Relaxed crystal structures

LuTiGe (P4/nmm), relaxed in r2SCAN:
{"group": "P4/nmm", "origin": 2, "cell": {"a": 3.991, "c": 7.524}, "sites": [["Lu", "2c", 0.25, 0.25, 0.3475], ["Ti", "2a", 0.75, 0.25, 0], ["Ge", "2c", 0.25, 0.25, 0.7493]]}
